Relaxed structures: Fm-3m Ni(100) on I41md NbP(001)

2 cells of Ni(100) on 1 of NbP(001), with [010] along [010]; the film is strained by −3.9% and −3.9% in the plane and +4.3% along its normal. The learned potential PET-MAD placed the film on the substrate, for up to three pairs of terminations. DFT then relaxed up to 6 Å on each side of the interface, with the rest of the substrate held and the rest of the film rigid, and the same atoms of each slab alone.

The strained slab of Fm-3m Ni(100) alone (Ni14), relaxed in r2SCAN+rVV10:
14
Lattice="3.3343 0 0 0 3.3343 0 0 0 24" pbc="T T F"
Ni 3.319 1.666 6.615
Ni 1.651 3.333 6.615
Ni 1.651 1.666 8.373
Ni 3.319 3.333 8.373
Ni 3.319 1.666 10.191
Ni 1.651 3.333 10.191
Ni 1.651 1.666 12
Ni 3.319 3.333 12
Ni 3.319 1.666 13.809
Ni 1.651 3.333 13.809
Ni 1.651 1.666 15.617
Ni 3.319 3.333 15.617
Ni 3.319 1.666 17.426
Ni 1.651 3.333 17.426
